Relaxed structures from a DFT study of these cases:
- the reaction Ti(Me2amd)* + H(Me2amd)(g) → Ti(Me2amd)2* + H* (on O) (Me2amd = N,N'-dimethylacetamidinate) at a top Ti atom (originally bonded to 5 O) on bare anatase TiO2(101)
- a top Ti atom (originally bonded to 5 O) carrying 1 Me2amd (the surface has 1 H on its O atoms; Me2amd = N,N'-dimethylacetamidinate) on bare anatase TiO2(101)
- a top Ti atom (originally bonded to 5 O) carrying 2 Me2amd (the surface has 2 H on its O atoms; Me2amd = N,N'-dimethylacetamidinate) on bare anatase TiO2(101)

They can include metastable forms and reference structures, such as a clean host or a free molecule. Learned potentials proposed many of the starting structures, and made any amorphous part.

A slab (C8H20N4O128Ti64), relaxed in r2SCAN+rVV10 with the first 48 atoms held:
224
Lattice="12.7285 0 0 -3.7716 12.1569 0 0 0 32.5" pbc="T T F"
O 11.499 0.903 6
O 6.255 2.423 6
O 1.01 3.942 6
O 8.494 5.462 6
O 3.249 6.982 6
O -1.995 8.501 6
O 5.488 10.021 6
O 0.244 11.54 6
O 8.688 0.63 6.66
O 3.443 2.15 6.66
O 10.927 3.67 6.66
O 5.682 5.189 6.66
O 0.438 6.709 6.66
O 7.922 8.229 6.66
O 2.677 9.748 6.66
O -2.568 11.268 6.66
Ti 2.732 0.33 6.878
Ti 10.216 1.849 6.878
Ti 4.971 3.369 6.878
Ti -0.273 4.889 6.878
Ti 7.211 6.408 6.878
Ti 1.966 7.928 6.878
Ti 9.45 9.448 6.878
Ti 4.205 10.967 6.878
Ti 12.449 0.203 7.408
O 1.151 1.494 7.402
Ti 7.205 1.722 7.408
O 8.635 3.014 7.402
Ti 1.96 3.242 7.408
O 3.39 4.533 7.402
Ti 9.444 4.762 7.408
O -1.854 6.053 7.402
Ti 4.199 6.281 7.408
O 5.63 7.573 7.402
Ti -1.045 7.801 7.408
O 0.385 9.092 7.402
Ti 6.439 9.32 7.408
O 7.869 10.612 7.402
Ti 1.194 10.84 7.408
O 2.624 12.132 7.402
O 10.98 1.286 8.378
O 5.735 2.806 8.378
O 0.491 4.326 8.378
O 7.974 5.845 8.378
O 2.73 7.365 8.378
O -2.515 8.884 8.378
O 4.969 10.404 8.378
O -0.276 11.924 8.378
O 7.55 1.466 9.449
O 2.301 2.992 9.439
O -3.709 12.105 9.449
O 9.787 4.51 9.453
O 4.541 6.032 9.451
O -0.698 7.544 9.463
O 6.782 9.073 9.454
O 1.541 10.582 9.458
Ti 11.386 0.983 10.316
Ti 6.143 2.51 10.321
Ti 0.885 4.029 10.315
Ti 8.383 5.553 10.323
Ti 3.134 7.07 10.318
Ti -2.1 8.579 10.312
Ti 5.373 10.104 10.325
Ti 0.139 11.616 10.322
O 4.703 1.223 10.378
O -0.552 2.746 10.378
O 6.939 4.268 10.382
O 1.691 5.785 10.382
O 9.18 7.308 10.384
O 3.929 8.824 10.38
O -1.306 10.336 10.385
O 6.168 11.863 10.378
O 2.374 0.592 10.911
O 9.855 2.112 10.937
O 4.614 3.634 10.924
O -0.631 5.15 10.943
O 6.853 6.678 10.921
O 1.608 8.19 10.947
O 9.094 9.711 10.93
O 3.845 11.229 10.945
Ti 8.428 0.821 10.99
Ti 3.187 2.335 10.965
Ti 10.662 3.857 10.995
Ti 5.429 5.381 10.988
Ti 0.193 6.889 11.023
Ti 7.664 8.426 10.995
Ti 2.421 9.937 11.013
Ti -2.82 11.454 10.994
O 12.237 0.355 11.839
O 7.003 1.882 11.841
O 1.746 3.399 11.831
O 9.237 4.93 11.849
O 3.982 6.443 11.847
O -1.252 7.956 11.855
O 6.219 9.476 11.851
O 0.989 10.993 11.852
O 3.506 2.085 12.921
O 5.767 5.153 12.946
O 8.764 0.564 12.967
O 10.997 3.613 12.96
O 0.523 6.647 12.997
O 7.99 8.173 12.958
O 2.76 9.667 12.989
O -2.482 11.219 12.955
Ti 12.573 0.101 13.791
Ti 7.34 1.634 13.81
Ti 2.062 3.141 13.778
Ti 9.577 4.683 13.818
Ti 4.328 6.195 13.794
Ti -0.903 7.713 13.774
Ti 6.56 9.235 13.822
Ti 1.336 10.732 13.823
O 5.908 0.334 13.855
O 0.647 1.854 13.858
O 8.157 3.377 13.875
O 2.889 4.899 13.872
O 10.403 6.422 13.897
O 5.128 7.94 13.89
O -0.103 9.457 13.876
O 7.357 10.984 13.859
O 5.815 2.759 14.344
O 11.055 1.228 14.415
Ti 4.383 1.457 14.421
O 0.565 4.256 14.404
O 8.064 5.795 14.41
O -2.434 8.833 14.386
O -0.186 11.861 14.438
Ti -0.882 2.973 14.483
Ti 6.628 4.498 14.472
O 2.827 7.284 14.499
Ti 8.863 7.56 14.48
Ti 3.614 9.046 14.549
O 5.052 10.338 14.489
Ti -1.627 10.578 14.507
Ti 5.842 12.103 14.5
Ti 1.414 5.977 14.567
O 2.957 2.497 15.31
O 5.199 5.535 15.331
O 7.461 8.615 15.349
O -3.063 11.618 15.333
O 8.194 0.983 15.364
O 10.452 4.035 15.359
O -0.019 7.128 15.386
O 2.192 10.102 15.37
O 4.831 1.269 16.344
O -0.489 2.689 16.423
O 7.003 4.202 16.393
O 9.259 7.28 16.422
O -1.284 10.246 16.44
O 1.665 5.632 16.486
O 3.947 8.773 16.534
O 6.281 11.877 16.451
H 4.079 7.888 16.951
Ti 0.255 6.734 17.24
O 1.843 0.958 17.299
Ti 3.273 2.235 17.298
Ti 5.52 5.445 17.331
O 6.514 6.994 17.317
Ti -2.71 11.347 17.339
Ti 8.576 0.776 17.416
O 9.345 2.505 17.399
Ti 10.762 3.755 17.402
O 4.091 3.96 17.409
O -1.123 5.507 17.439
Ti 7.736 8.299 17.383
Ti 2.604 9.91 17.412
O 8.564 10.141 17.379
O 3.404 11.6 17.456
O 1.174 8.476 17.627
Ti 5.54 0.632 17.827
Ti 0.308 2.141 17.914
Ti 7.713 3.698 17.922
O 3.985 6.395 17.868
Ti 10 6.71 17.924
O 1.013 10.993 17.874
Ti -0.481 9.739 18.018
Ti 7.084 11.357 17.953
O 7.058 1.848 18.148
O 9.295 4.879 18.145
Ti 2.694 5.107 18.09
O -1.188 7.898 18.119
O 12.353 0.337 18.229
O 1.813 3.289 18.161
O 6.431 9.525 18.343
H 5.501 9.302 18.488
O 4.207 1.444 18.72
O 9.517 0.093 18.835
O 11.727 3.078 18.808
O 6.445 4.643 18.783
O 1.288 6.292 18.846
O 8.764 7.662 18.823
O -1.781 10.716 18.813
O 3.052 9.294 19.061
Ti 1.795 7.986 19.534
N 0.412 9.5 20.139
H 2.948 2.856 20.189
N 3.288 4.907 20.153
H 4.643 3.283 20.339
H 1.644 11.167 20.384
H -0.597 5.61 20.51
H -0.083 11.55 20.463
C 3.63 3.572 20.634
N 3.149 7.141 20.747
H -2.449 8.712 20.731
C 0.676 10.814 20.74
C 3.633 5.911 20.936
N 0.227 7.471 20.942
C -0.349 8.624 20.895
C -0.388 6.244 21.378
H 4.483 8.611 21.514
C -1.677 8.999 21.454
H 2.789 9.041 21.538
H -1.75 10.077 21.579
H 3.531 3.496 21.719
C 3.481 8.203 21.683
H 5.286 4.879 21.83
H 0.73 10.74 21.831
H -1.314 6.411 21.933
H 0.314 5.692 22.005
C 4.609 5.695 22.067
H 5.2 6.592 22.232
H -1.879 8.494 22.398
H 3.375 7.887 22.723
H 4.095 5.455 23.002

A slab (C8H20N4O128Ti64), relaxed in r2SCAN+rVV10 with the first 48 atoms held:
224
Lattice="12.7285 0 0 -3.7716 12.1569 0 0 0 32.5" pbc="T T F"
O 11.499 0.903 6
O 6.255 2.423 6
O 1.01 3.942 6
O 8.494 5.462 6
O 3.249 6.982 6
O -1.995 8.501 6
O 5.488 10.021 6
O 0.244 11.54 6
O 8.688 0.63 6.66
O 3.443 2.15 6.66
O 10.927 3.67 6.66
O 5.682 5.189 6.66
O 0.438 6.709 6.66
O 7.922 8.229 6.66
O 2.677 9.748 6.66
O -2.568 11.268 6.66
Ti 2.732 0.33 6.878
Ti 10.216 1.849 6.878
Ti 4.971 3.369 6.878
Ti -0.273 4.889 6.878
Ti 7.211 6.408 6.878
Ti 1.966 7.928 6.878
Ti 9.45 9.448 6.878
Ti 4.205 10.967 6.878
Ti 12.449 0.203 7.408
O 1.151 1.494 7.402
Ti 7.205 1.722 7.408
O 8.635 3.014 7.402
Ti 1.96 3.242 7.408
O 3.39 4.533 7.402
Ti 9.444 4.762 7.408
O -1.854 6.053 7.402
Ti 4.199 6.281 7.408
O 5.63 7.573 7.402
Ti -1.045 7.801 7.408
O 0.385 9.092 7.402
Ti 6.439 9.32 7.408
O 7.869 10.612 7.402
Ti 1.194 10.84 7.408
O 2.624 12.132 7.402
O 10.98 1.286 8.378
O 5.735 2.806 8.378
O 0.491 4.326 8.378
O 7.974 5.845 8.378
O 2.73 7.365 8.378
O -2.515 8.884 8.378
O 4.969 10.404 8.378
O -0.276 11.924 8.378
O 2.302 2.989 9.444
O 6.781 9.069 9.449
O -3.709 12.108 9.444
O 7.549 1.467 9.453
O 9.789 4.51 9.452
O 4.543 6.031 9.451
O -0.701 7.542 9.455
O 1.541 10.586 9.451
Ti 11.381 0.988 10.32
Ti 6.142 2.51 10.324
Ti 0.891 4.026 10.321
Ti 8.381 5.55 10.325
Ti 3.134 7.066 10.32
Ti -2.102 8.58 10.317
Ti 5.372 10.106 10.325
Ti 0.136 11.619 10.322
O 4.704 1.222 10.38
O -0.549 2.746 10.382
O 6.937 4.268 10.379
O 1.693 5.781 10.381
O 9.18 7.304 10.384
O 3.933 8.822 10.381
O -1.309 10.339 10.377
O 6.167 11.865 10.38
O 2.375 0.592 10.917
O 9.856 2.114 10.933
O 4.614 3.633 10.923
O -0.631 5.149 10.943
O 6.852 6.675 10.93
O 1.607 8.189 10.925
O 9.093 9.711 10.924
O 3.848 11.228 10.946
Ti 8.427 0.824 10.993
Ti 3.187 2.336 10.974
Ti 10.663 3.862 10.993
Ti 5.426 5.381 10.988
Ti 0.187 6.894 11.006
Ti 7.664 8.425 10.986
Ti 2.42 9.935 10.998
Ti -2.825 11.457 10.977
O 12.239 0.355 11.838
O 7.001 1.887 11.848
O 1.755 3.392 11.839
O 9.231 4.919 11.848
O 3.984 6.436 11.849
O -1.244 7.961 11.848
O 6.231 9.477 11.845
O 0.988 10.99 11.846
O 3.529 2.085 12.939
O -2.483 11.212 12.94
O 8.772 0.579 12.968
O 10.993 3.605 12.963
O 5.76 5.127 12.954
O 0.537 6.649 12.972
O 8.005 8.173 12.955
O 2.75 9.655 12.963
Ti 12.578 0.105 13.801
O 5.911 0.339 13.843
Ti 7.335 1.627 13.821
Ti 2.088 3.132 13.793
Ti 9.58 4.679 13.823
Ti 4.325 6.182 13.805
Ti -0.892 7.701 13.796
Ti 6.578 9.227 13.816
Ti 1.348 10.734 13.815
O 0.658 1.85 13.861
O 8.151 3.376 13.882
O 2.907 4.88 13.886
O 10.39 6.418 13.862
O 5.14 7.934 13.87
O -0.079 9.442 13.899
O 7.374 10.977 13.865
O 11.065 1.224 14.422
O 5.82 2.742 14.421
O 0.573 4.248 14.383
O 8.066 5.792 14.423
O -2.419 8.829 14.392
O 5.063 10.341 14.43
O -0.183 11.854 14.399
Ti 4.384 1.45 14.456
Ti -0.869 2.975 14.479
Ti 6.629 4.499 14.475
Ti 1.387 5.983 14.534
O 2.825 7.28 14.479
Ti 8.872 7.552 14.474
Ti 3.635 9.042 14.501
Ti -1.627 10.582 14.458
Ti 5.849 12.096 14.489
O 2.972 2.47 15.333
O 5.218 5.56 15.346
O -3.044 11.614 15.33
O 8.192 0.959 15.371
O 10.468 4.045 15.368
O -0.058 7.034 15.353
O 7.469 8.596 15.35
O 2.264 10.162 15.352
O 4.786 1.117 16.41
O -0.464 2.692 16.42
O 7.024 4.206 16.397
O 9.305 7.281 16.422
O -1.248 10.301 16.41
O 6.272 11.836 16.438
O 1.676 5.621 16.46
O 4.004 8.784 16.453
H 4.183 7.919 16.869
O 1.048 8.623 17.184
O 4.097 3.977 17.321
Ti 0.342 6.842 17.32
O 6.523 6.981 17.345
Ti 8.556 0.736 17.409
O 1.885 0.947 17.358
Ti 3.32 2.216 17.352
O 9.366 2.483 17.417
Ti 10.797 3.782 17.405
Ti 5.565 5.433 17.354
Ti 7.784 8.284 17.385
Ti 2.558 9.794 17.372
O 8.587 10.116 17.389
Ti -2.693 11.344 17.38
O -1.072 5.52 17.493
O 3.387 11.537 17.513
Ti 5.548 0.569 17.915
Ti 0.318 2.128 17.907
Ti 7.757 3.66 17.896
Ti 10.058 6.701 17.921
Ti -0.456 9.729 17.892
Ti 7.083 11.333 17.935
Ti 2.653 5.06 17.959
O 4.014 6.377 18.02
O 7.063 1.814 18.126
O 9.315 4.877 18.122
O 12.355 0.328 18.197
O 1.836 3.29 18.16
O -1.136 7.916 18.165
O 1.062 10.919 18.188
O 6.436 9.5 18.323
H 5.492 9.288 18.367
O 9.524 0.059 18.826
O 4.28 1.54 18.794
O 11.763 3.069 18.809
O 6.475 4.596 18.778
O 1.473 6.499 18.76
O 8.787 7.634 18.813
O 3.142 8.863 18.834
O -1.748 10.665 18.797
Ti 3.057 7.302 19.802
N 3.096 5.028 20.125
H 1.164 4.287 20.422
H 6.309 7.81 20.439
N 4.776 6.413 20.54
H 3.792 10.62 20.579
C 4.319 5.209 20.709
H 6.854 6.158 20.669
H 2.434 3.141 20.846
H 0.015 6.285 20.792
H 4.921 3.194 20.939
C 2.151 4.199 20.874
H -0.403 7.992 20.887
C 6.082 6.876 20.951
H 5.214 9.782 21.197
H 1.075 10.435 21.207
C 0.217 7.206 21.334
N 1.633 7.484 21.259
N 3.456 8.695 21.423
C 4.155 9.963 21.379
C 4.982 4.131 21.497
C 2.154 8.659 21.633
H 6.023 4.373 21.693
H 2.079 4.528 21.915
H 6.11 7.057 22.03
C 1.333 9.826 22.08
H 4.071 10.494 22.333
H -0.097 7.069 22.374
H 4.466 3.994 22.451
H 0.407 9.508 22.555
H 1.896 10.459 22.764

A slab (C8H20N4O128Ti64), relaxed in r2SCAN+rVV10 with the first 48 atoms held:
224
Lattice="12.7285 0 0 -3.7716 12.1569 0 0 0 32.5" pbc="T T F"
O 11.499 0.903 6
O 6.255 2.423 6
O 1.01 3.942 6
O 8.494 5.462 6
O 3.249 6.982 6
O -1.995 8.501 6
O 5.488 10.021 6
O 0.244 11.54 6
O 8.688 0.63 6.66
O 3.443 2.15 6.66
O 10.927 3.67 6.66
O 5.682 5.189 6.66
O 0.438 6.709 6.66
O 7.922 8.229 6.66
O 2.677 9.748 6.66
O -2.568 11.268 6.66
Ti 2.732 0.33 6.878
Ti 10.216 1.849 6.878
Ti 4.971 3.369 6.878
Ti -0.273 4.889 6.878
Ti 7.211 6.408 6.878
Ti 1.966 7.928 6.878
Ti 9.45 9.448 6.878
Ti 4.205 10.967 6.878
Ti 12.449 0.203 7.408
O 1.151 1.494 7.402
Ti 7.205 1.722 7.408
O 8.635 3.014 7.402
Ti 1.96 3.242 7.408
O 3.39 4.533 7.402
Ti 9.444 4.762 7.408
O -1.854 6.053 7.402
Ti 4.199 6.281 7.408
O 5.63 7.573 7.402
Ti -1.045 7.801 7.408
O 0.385 9.092 7.402
Ti 6.439 9.32 7.408
O 7.869 10.612 7.402
Ti 1.194 10.84 7.408
O 2.624 12.132 7.402
O 10.98 1.286 8.378
O 5.735 2.806 8.378
O 0.491 4.326 8.378
O 7.974 5.845 8.378
O 2.73 7.365 8.378
O -2.515 8.884 8.378
O 4.969 10.404 8.378
O -0.276 11.924 8.378
O 7.547 1.467 9.45
O 2.302 2.989 9.441
O 4.543 6.033 9.449
O 9.785 4.51 9.451
O -0.704 7.544 9.456
O 6.784 9.071 9.452
O 1.54 10.586 9.456
O -3.704 12.104 9.458
Ti 11.398 0.973 10.317
Ti 6.143 2.51 10.321
Ti 0.887 4.024 10.318
Ti 8.382 5.553 10.323
Ti 3.132 7.07 10.318
Ti -2.105 8.587 10.313
Ti 5.374 10.107 10.324
Ti 0.135 11.621 10.321
O 4.703 1.224 10.376
O -0.549 2.74 10.383
O 6.936 4.27 10.376
O 1.69 5.782 10.382
O 9.179 7.308 10.381
O 3.931 8.825 10.384
O -1.307 10.34 10.382
O 6.172 11.862 10.383
O 2.376 0.592 10.927
O 9.855 2.112 10.924
O 4.612 3.635 10.925
O -0.633 5.147 10.935
O 6.853 6.677 10.933
O 1.606 8.19 10.93
O 9.095 9.713 10.934
O 3.847 11.23 10.944
Ti 8.431 0.826 10.991
Ti 3.188 2.338 10.97
Ti 10.66 3.852 10.99
Ti 5.427 5.381 10.985
Ti 0.186 6.889 11.003
Ti 7.665 8.425 10.992
Ti 2.42 9.938 11.004
Ti -2.813 11.452 11.021
O 7 1.89 11.843
O 1.751 3.388 11.833
O 9.232 4.927 11.846
O 3.983 6.439 11.844
O 6.228 9.477 11.847
O 12.243 0.348 11.85
O -1.251 7.97 11.851
O 0.982 10.997 11.852
O 3.523 2.083 12.936
O 8.766 0.583 12.961
O 10.981 3.603 12.953
O 5.761 5.136 12.951
O 0.514 6.651 12.964
O 8.01 8.183 12.961
O 2.739 9.67 12.971
O -2.468 11.202 12.986
Ti 12.603 0.081 13.801
O 5.901 0.348 13.845
Ti 7.334 1.638 13.812
Ti 2.072 3.123 13.786
Ti 9.575 4.687 13.813
Ti 4.316 6.186 13.795
Ti -0.915 7.728 13.777
Ti 6.572 9.239 13.816
Ti 1.331 10.747 13.813
O 0.658 1.838 13.869
O 8.144 3.388 13.878
O 2.897 4.883 13.868
O 10.386 6.431 13.872
O 5.129 7.941 13.87
O -0.091 9.457 13.904
O 7.377 10.976 13.875
O 0.558 4.246 14.349
O 11.06 1.224 14.405
O 5.816 2.755 14.41
O 8.06 5.799 14.422
O -2.419 8.832 14.443
O 5.056 10.349 14.425
O -0.184 11.86 14.445
Ti 4.381 1.464 14.454
Ti -0.883 2.966 14.469
Ti 6.622 4.507 14.476
Ti 1.387 5.976 14.497
O 2.815 7.283 14.458
Ti 8.861 7.556 14.489
Ti 3.635 9.043 14.498
Ti 5.851 12.11 14.485
Ti -1.606 10.574 14.591
O 2.954 2.476 15.327
O 5.199 5.562 15.337
O -0.036 7.087 15.348
O 8.192 0.981 15.356
O 10.463 4.048 15.351
O 7.445 8.595 15.351
O 2.232 10.157 15.366
O -3.049 11.614 15.362
O 4.794 1.179 16.402
O -0.48 2.692 16.409
O 6.998 4.234 16.411
O 1.638 5.593 16.406
O 9.257 7.276 16.438
O 3.959 8.799 16.439
O 6.264 11.866 16.431
O -1.228 10.294 16.536
H 4.182 7.944 16.854
Ti 3.304 2.208 17.345
O 4.079 3.976 17.324
Ti 5.524 5.449 17.346
Ti 0.27 6.871 17.255
O 6.455 7.01 17.345
Ti 2.527 9.872 17.337
Ti 8.562 0.777 17.4
O 1.872 0.944 17.373
O 9.345 2.522 17.388
Ti 10.783 3.797 17.393
O -1.116 5.545 17.442
Ti 7.734 8.305 17.388
O 1.062 8.624 17.366
O 8.55 10.12 17.38
Ti -2.695 11.32 17.371
O 3.384 11.586 17.465
Ti 5.559 0.618 17.901
Ti 0.289 2.116 17.898
Ti 7.727 3.699 17.921
Ti 2.585 5.027 17.887
O 3.92 6.404 17.927
Ti 10.002 6.709 17.942
Ti 7.065 11.35 17.931
O 1.067 10.993 18.11
O 12.328 0.339 18.195
O 7.067 1.854 18.15
O 1.812 3.285 18.159
O 9.297 4.888 18.153
O -1.179 7.91 18.172
Ti -0.476 9.729 18.207
O 6.393 9.53 18.306
H 5.449 9.328 18.411
O 1.407 6.373 18.701
O 9.509 0.094 18.815
O 4.268 1.557 18.787
O 11.746 3.088 18.792
O 6.438 4.648 18.785
O 8.728 7.648 18.821
O 3.298 9.016 18.872
O -1.877 10.679 18.866
Ti 2.903 7.383 19.485
N 3.148 5.086 20.198
H 6.625 7.005 20.347
H -0.372 7.157 20.316
H 0.179 11.968 20.341
N 4.534 6.807 20.542
N 0.156 9.831 20.468
H 2.853 3.02 20.639
H 1.395 4.009 20.556
H 5.74 8.493 20.681
C 4.259 5.538 20.797
N 1.538 7.988 20.815
C 2.436 4.004 20.882
C 5.789 7.43 20.912
C 1.294 9.334 20.873
H 2.482 11.137 20.983
H -1.274 11.24 20.996
C -0.189 11.159 20.978
C 0.375 7.145 21.111
H 0.711 6.121 21.252
H 3.327 9.638 21.448
H 4.921 3.649 21.544
H 6.147 4.926 21.545
C 2.38 10.172 21.482
C 5.094 4.709 21.718
H 2.45 4.137 21.967
H 5.99 7.322 21.982
H -0.1 7.498 22.03
H 0.192 11.308 21.99
H 2.146 10.362 22.534
H 4.867 4.94 22.763

A slab (C8H20N4O128Ti64), relaxed in r2SCAN+rVV10 with the first 48 atoms held:
224
Lattice="12.7285 0 0 -3.7716 12.1569 0 0 0 32.5" pbc="T T F"
O 11.499 0.903 6
O 6.255 2.423 6
O 1.01 3.942 6
O 8.494 5.462 6
O 3.249 6.982 6
O -1.995 8.501 6
O 5.488 10.021 6
O 0.244 11.54 6
O 8.688 0.63 6.66
O 3.443 2.15 6.66
O 10.927 3.67 6.66
O 5.682 5.189 6.66
O 0.438 6.709 6.66
O 7.922 8.229 6.66
O 2.677 9.748 6.66
O -2.568 11.268 6.66
Ti 2.732 0.33 6.878
Ti 10.216 1.849 6.878
Ti 4.971 3.369 6.878
Ti -0.273 4.889 6.878
Ti 7.211 6.408 6.878
Ti 1.966 7.928 6.878
Ti 9.45 9.448 6.878
Ti 4.205 10.967 6.878
Ti 12.449 0.203 7.408
O 1.151 1.494 7.402
Ti 7.205 1.722 7.408
O 8.635 3.014 7.402
Ti 1.96 3.242 7.408
O 3.39 4.533 7.402
Ti 9.444 4.762 7.408
O -1.854 6.053 7.402
Ti 4.199 6.281 7.408
O 5.63 7.573 7.402
Ti -1.045 7.801 7.408
O 0.385 9.092 7.402
Ti 6.439 9.32 7.408
O 7.869 10.612 7.402
Ti 1.194 10.84 7.408
O 2.624 12.132 7.402
O 10.98 1.286 8.378
O 5.735 2.806 8.378
O 0.491 4.326 8.378
O 7.974 5.845 8.378
O 2.73 7.365 8.378
O -2.515 8.884 8.378
O 4.969 10.404 8.378
O -0.276 11.924 8.378
O 2.303 2.989 9.439
O 4.543 6.03 9.447
O -0.703 7.548 9.45
O 7.55 1.466 9.452
O 9.786 4.508 9.452
O 6.782 9.071 9.454
O 1.542 10.585 9.459
O -3.707 12.105 9.454
Ti 11.39 0.979 10.318
Ti 6.146 2.505 10.324
Ti 0.888 4.025 10.318
Ti 8.383 5.55 10.324
Ti 3.138 7.072 10.318
Ti -2.116 8.593 10.314
Ti 5.373 10.106 10.327
Ti 0.14 11.616 10.325
O 4.705 1.221 10.378
O -0.55 2.743 10.379
O 6.941 4.264 10.381
O 1.692 5.785 10.379
O 9.177 7.308 10.381
O 3.932 8.825 10.382
O -1.308 10.34 10.384
O 6.171 11.862 10.382
O 2.376 0.592 10.921
O 9.855 2.112 10.934
O 4.614 3.632 10.923
O -0.631 5.149 10.933
O 6.853 6.675 10.926
O 1.609 8.192 10.934
O 9.093 9.712 10.934
O 3.848 11.229 10.946
Ti 8.43 0.822 10.995
Ti 3.187 2.337 10.968
Ti 10.663 3.855 10.992
Ti 5.428 5.377 10.985
Ti 0.186 6.895 10.979
Ti 7.659 8.421 10.995
Ti 2.42 9.939 11.013
Ti -2.818 11.46 11.007
O 12.24 0.355 11.845
O 7.001 1.877 11.848
O 1.751 3.388 11.83
O 9.238 4.926 11.848
O 3.994 6.445 11.842
O -1.256 7.962 11.845
O 6.222 9.475 11.852
O 0.989 10.991 11.855
O 3.522 2.08 12.932
O 5.77 5.135 12.945
O 0.516 6.659 12.947
O 8.771 0.565 12.972
O 10.995 3.604 12.957
O 7.997 8.172 12.96
O 2.763 9.671 12.988
O -2.478 11.211 12.969
Ti 12.587 0.094 13.803
Ti 7.343 1.621 13.821
Ti 2.08 3.124 13.789
Ti 9.58 4.673 13.817
O 2.903 4.889 13.845
Ti 4.345 6.19 13.793
Ti -0.929 7.733 13.771
Ti 6.568 9.234 13.825
Ti 1.346 10.73 13.834
O 5.913 0.328 13.869
O 0.656 1.847 13.859
O 8.16 3.369 13.877
O 10.399 6.42 13.885
O 5.142 7.935 13.892
O -0.098 9.456 13.885
O 7.368 10.98 13.866
O 11.063 1.226 14.427
Ti 4.381 1.458 14.45
O 5.82 2.747 14.379
O 0.568 4.255 14.362
O 8.065 5.788 14.405
Ti 1.4 5.988 14.433
O 2.828 7.284 14.448
O -2.426 8.828 14.408
O -0.181 11.858 14.441
Ti -0.872 2.971 14.478
Ti 6.63 4.49 14.476
Ti 8.858 7.547 14.482
Ti 3.621 9.041 14.541
O 5.059 10.334 14.481
Ti -1.616 10.585 14.538
Ti 5.852 12.101 14.504
O 2.958 2.48 15.323
O 5.215 5.542 15.332
O -3.048 11.628 15.35
O 8.198 0.966 15.372
O 10.467 4.032 15.359
O -0.013 7.097 15.351
O 7.467 8.61 15.353
O 2.207 10.093 15.38
O 4.821 1.215 16.388
O -0.442 2.702 16.422
O 7.033 4.189 16.391
O 1.695 5.628 16.362
O 9.256 7.252 16.417
O 3.948 8.741 16.518
O -1.252 10.273 16.463
O 6.288 11.852 16.452
H 4.132 7.88 16.952
Ti 0.251 6.804 17.237
O 4.117 3.944 17.32
Ti 5.548 5.422 17.348
O 6.524 6.987 17.324
Ti 8.589 0.744 17.425
O 1.883 0.962 17.36
Ti 3.328 2.225 17.363
O 9.38 2.48 17.403
Ti 10.791 3.747 17.402
O -1.086 5.503 17.446
Ti 7.751 8.286 17.389
Ti 2.601 9.847 17.437
O 8.586 10.13 17.391
Ti -2.683 11.34 17.371
O 3.418 11.557 17.502
O 1.131 8.496 17.586
Ti 2.63 5.112 17.794
Ti 5.568 0.61 17.873
Ti 0.343 2.145 17.915
Ti 7.744 3.671 17.915
O 4.026 6.325 17.939
Ti 10.01 6.682 17.913
Ti 7.108 11.345 17.95
O 1.04 10.983 17.959
O 7.088 1.826 18.141
O 9.319 4.857 18.142
O -1.192 7.889 18.069
Ti -0.444 9.733 18.055
O 12.363 0.346 18.209
O 1.857 3.322 18.187
O 6.45 9.512 18.351
H 5.519 9.291 18.498
O 9.539 0.07 18.84
O 4.282 1.505 18.784
O 11.763 3.075 18.809
O 6.472 4.611 18.784
O 1.402 6.244 18.753
O 8.786 7.642 18.821
O -1.788 10.693 18.836
O 3.115 9.109 19.011
Ti 1.907 7.88 19.761
H 4.338 5.034 20.224
N 0.375 9.443 20.155
H 2.618 4.549 20.278
H -0.491 5.414 20.33
H 1.509 11.163 20.477
H -0.233 11.451 20.525
C 3.393 5.148 20.766
N 0.088 7.359 20.763
C -0.419 8.542 20.834
H -2.526 8.647 20.781
C 0.556 10.747 20.802
N 2.939 6.512 20.861
H 3.806 10.341 21.022
C -0.574 6.139 21.144
H -1.631 6.292 21.379
H 5.658 7.8 21.371
C -1.716 8.914 21.47
C 3.571 7.459 21.552
N 2.845 8.564 21.607
H -1.778 9.986 21.635
H 3.52 4.703 21.759
C 3.478 9.824 21.931
H 0.589 10.645 21.889
H -0.079 5.703 22.016
H 5.252 6.258 22.12
C 4.968 7.306 22.063
H -1.869 8.38 22.407
H 2.776 10.47 22.456
H 4.352 9.691 22.573
H 5.089 7.767 23.042
